Relaxed structures: InAs0.875Sb0.125/AlAs0.1875Sb0.8125 on InAs(001)

Each layer is strained to the substrate's lattice, and an alloy is one quasirandom cell.

A superlattice of the two layers (Al24As26In24Sb22), relaxed in r2SCAN:
96
Lattice="8.6069 0 0 0 8.6069 0 0 0 36.76" pbc="T T T"
In 0.124 4.205 0.641
In 4.165 4.298 0.734
In 0.001 0.076 0.783
In 4.314 0.009 0.879
Sb 6.472 4.292 2.276
As 2.133 0.015 2.358
As 6.483 0.02 2.369
As 2.119 4.286 2.358
In 2.161 2.147 3.907
In 2.125 6.459 3.885
In 6.482 6.52 3.946
In 6.443 2.096 3.969
As 0.014 2.144 5.437
As 4.29 6.463 5.432
As 4.288 2.143 5.478
As 0.015 6.464 5.48
In 0.009 0.025 6.984
In 0.002 4.279 6.973
In 4.303 4.315 6.99
In 4.293 8.595 7.002
As 2.138 0.021 8.516
As 6.468 0.019 8.516
As 2.139 4.283 8.52
As 6.469 4.283 8.517
In 2.069 6.465 9.998
In 6.543 6.454 10.012
In 2.15 2.14 10.084
In 6.457 2.151 10.096
As 0.009 2.139 11.632
As 4.294 2.127 11.631
As 0.012 6.474 11.627
Sb 4.298 6.466 11.637
In 0.062 4.308 13.137
In 0.004 0.002 13.204
In 4.225 4.203 13.225
In 4.305 0.085 13.294
As 2.133 0.015 14.78
As 6.478 0.018 14.789
As 2.123 4.291 14.781
Sb 6.47 4.294 14.846
In 2.121 2.152 16.322
In 2.164 6.457 16.304
In 6.44 6.577 16.436
In 6.478 2.037 16.457
As 4.256 2.117 17.907
As 0.042 6.493 17.905
As 0.042 2.119 17.952
As 4.259 6.49 17.955
Al 0 4.317 19.161
Al 4.3 4.277 19.187
Al 4.176 0.028 19.285
Al 0.121 8.599 19.261
As 2.131 0.026 20.726
Sb 6.469 0.02 20.686
Sb 2.134 4.289 20.711
Sb 6.471 4.281 20.74
Al 2.146 6.562 22.11
Al 2.054 2.056 22.2
Al 6.455 6.486 22.226
Al 6.573 2.114 22.311
As 0.047 2.104 23.713
Sb 4.277 2.114 23.7
Sb 0.037 6.483 23.715
Sb 4.262 6.497 23.715
Al 0.027 4.19 25.108
Al 0.1 0.093 25.219
Al 4.287 4.298 25.197
Al 4.193 0.011 25.311
As 2.126 0.02 26.705
Sb 6.472 0.018 26.704
Sb 2.132 4.289 26.718
Sb 6.481 4.286 26.707
Al 2.136 6.568 28.141
Al 2.147 2.044 28.163
Al 6.456 2.134 28.28
Al 6.471 6.474 28.254
Sb 0.039 2.115 29.774
Sb 4.262 2.115 29.768
Sb 0.04 6.496 29.769
Sb 4.265 6.494 29.768
Al 0.039 4.307 31.265
Al 4.269 4.29 31.284
Al 0.094 0.001 31.378
Al 4.204 0.019 31.394
As 2.134 0.03 32.809
Sb 6.467 0.018 32.845
Sb 6.472 4.276 32.805
Sb 2.14 4.29 32.868
Al 2.15 6.598 34.231
Al 2.059 2.024 34.328
Al 6.451 6.443 34.343
Al 6.574 2.151 34.433
As 0.047 2.095 35.801
Sb 4.28 2.103 35.809
Sb 0.036 6.492 35.811
Sb 4.262 6.505 35.82
